Relaxed point defects in BiTe9Al5Mg3 (P1)

Each is one defect in a periodic cell, named by the atoms that it adds and removes. Nearby atoms may have rearranged, and its site needn't be the most stable one. Unless it was free, the lattice is the bulk crystal's, which may come from another functional.

Br in place of one Te atom (Al15Bi3BrMg9Te26, charge +1), loosely relaxed in r2SCAN+rVV10:
54
Lattice="3.7883 -3.1849 10.3806 8.7906 -7.4218 0.0209 5.0483 14.8756 0.001" pbc="T T T"
Al 3.598 7.084 0.834
Al 4.801 -0.323 0.864
Al 11.123 7.103 0.854
Te 3.744 2.001 1.044
Te 10.054 9.427 1.03
Te 11.327 2 1.142
Al 8.874 1.588 1.531
Al 1.327 1.501 1.734
Al 7.642 8.951 1.734
Te 7.388 3.683 2.046
Te 8.639 -3.726 2.058
Te 6.169 11.126 2.052
Te 5.261 -1.802 3.05
Te 3.922 5.66 3.061
Te 11.524 5.655 3.053
Mg 8.882 5.312 3.746
Mg 2.589 -2.147 3.762
Mg 10.081 -2.115 3.771
Te 7.456 7.712 4.144
Te 9.967 -7.153 4.162
Br 8.639 0.258 4.172
Te 6.359 -5.205 4.949
Al 6.015 -0.19 4.947
Te 5.17 2.225 4.922
Al 4.895 7.29 4.886
Al 12.436 7.299 4.892
Te 12.624 2.223 4.957
Mg 11.487 -5.696 6.051
Mg 10.222 1.72 6.106
Mg 8.977 9.137 6.077
Te 10.091 -3.259 6.3
Te 8.838 4.129 6.279
Te 7.607 11.573 6.295
Mg 7.445 -3.872 7.114
Mg 6.2 3.598 7.111
Mg 13.734 3.606 7.111
Te 6.364 -1.267 7.299
Te 13.888 -1.252 7.296
Te 12.631 6.181 7.281
Al 3.878 -1.819 8.046
Al 10.182 5.618 8.043
Al 11.44 -1.8 8.058
Te 11.247 -7.067 8.45
Te 9.967 0.332 8.469
Te 8.738 7.77 8.474
Te 7.656 -5.281 9.506
Te 6.407 2.159 9.478
Te 13.936 2.159 9.489
Al 12.692 -5.648 10.149
Al 11.42 1.821 10.136
Al 10.18 9.239 10.15
Bi 11.25 -3.307 10.368
Bi 10.03 4.182 10.38
Bi 17.568 4.187 10.392

Br in place of one Te atom (Al15Bi3BrMg9Te26, charge -2, atomic moments summing to 0.3 μB), relaxed in HSE06:
54
Lattice="3.7883 -3.1849 10.3806 8.7906 -7.4218 0.0209 5.0483 14.8756 0.001" pbc="T T T"
Bi 6.247 7.328 0.016
Bi 13.765 7.395 0.061
Br 4.579 1.807 0.484
Al 3.601 7.047 0.816
Al 11.142 7.13 0.846
Te 11.319 1.934 1.085
Te 10.055 9.439 1.074
Al 3.596 -0.167 1.284
Al 8.862 1.36 1.57
Al 7.639 8.95 1.719
Al 1.535 1.249 1.93
Te 8.874 -3.792 1.988
Te 7.493 3.635 1.991
Te 6.17 11.101 2.04
Te 5.211 -1.647 2.974
Te 3.952 5.645 3.05
Te 11.509 5.698 3.076
Mg 2.562 -2.014 3.641
Mg 8.879 5.276 3.721
Mg 10.079 -2.116 3.771
Te 8.681 0.314 4.12
Te 7.487 7.703 4.126
Te 9.805 -7.215 4.403
Al 6.113 -0.164 4.882
Te 5.064 2.202 4.937
Te 12.74 2.234 4.923
Al 4.927 7.265 4.856
Te 6.325 -5.183 4.988
Al 12.329 7.297 5.002
Mg 10.282 1.719 5.972
Mg 11.424 -5.705 6.136
Mg 8.945 9.17 6.105
Te 7.592 11.603 6.239
Te 10.109 -3.245 6.326
Te 8.865 4.121 6.269
Mg 7.456 -3.83 7.142
Mg 6.209 3.549 7.071
Mg 13.762 3.614 7.102
Te 13.931 -1.291 7.234
Te 6.29 -1.276 7.27
Te 12.545 6.137 7.353
Al 3.839 -1.838 8.059
Al 10.108 5.599 8.087
Al 11.529 -1.898 8.163
Te 10.164 0.371 8.359
Te 11.334 -7.039 8.535
Te 8.717 7.777 8.476
Te 6.583 2.083 9.41
Te 13.959 2.197 9.488
Te 7.592 -5.126 9.568
Al 11.459 1.8 10.128
Al 12.856 -5.559 10.172
Al 10.161 9.28 10.161
Bi 11.139 -3.449 10.382

Br in place of one Te atom (Al15Bi3BrMg9Te26, charge -3), relaxed in HSE06:
54
Lattice="3.7883 -3.1849 10.3806 8.7906 -7.4218 0.0209 5.0483 14.8756 0.001" pbc="T T T"
Bi 7.239 -0.146 0.026
Bi 6.188 7.358 0.009
Bi 0.116 0.031 0.174
Br 3.914 2.884 0.616
Al 3.523 7.108 0.764
Al 11.262 7.135 0.832
Te 11.23 1.986 1.118
Te 10.082 9.418 1.081
Al 4.511 -0.108 1.354
Al 8.78 1.418 1.635
Al 2.303 1.422 1.69
Al 7.645 8.99 1.682
Te 9.058 -3.902 1.953
Te 7.427 3.689 2.036
Te 6.202 11.163 2.017
Te 3.905 5.716 3.017
Te 11.546 5.706 3.083
Te 5.277 -2.098 3.253
Mg 8.902 5.353 3.682
Mg 2.587 -2.09 3.807
Mg 10.052 -2.148 3.766
Te 8.642 0.279 4.133
Te 7.447 7.755 4.092
Te 9.88 -7.203 4.22
Te 4.985 2.057 4.799
Al 4.866 7.361 4.797
Al 6.087 -0.305 4.916
Te 12.672 2.318 4.922
Te 6.382 -5.27 5.044
Al 12.479 7.24 5.033
Mg 10.22 1.737 5.972
Mg 11.366 -5.807 6.097
Mg 8.96 9.158 6.077
Te 8.811 4.159 6.213
Te 10.114 -3.285 6.324
Te 7.56 11.553 6.345
Mg 6.083 3.64 6.816
Mg 7.463 -3.868 7.188
Te 13.878 -1.215 7.153
Mg 13.719 3.573 7.162
Te 6.313 -1.297 7.341
Te 12.538 6.084 7.401
Al 3.863 -1.877 8.141
Al 11.477 -1.847 8.132
Al 10.078 5.594 8.062
Te 10.057 0.386 8.353
Te 11.301 -7.073 8.531
Te 8.715 7.792 8.466
Te 6.352 2.367 9.242
Te 13.898 2.186 9.539
Te 7.646 -5.164 9.598
Al 11.382 1.812 10.134
Al 10.192 9.312 10.1
Al 12.718 -5.544 10.224
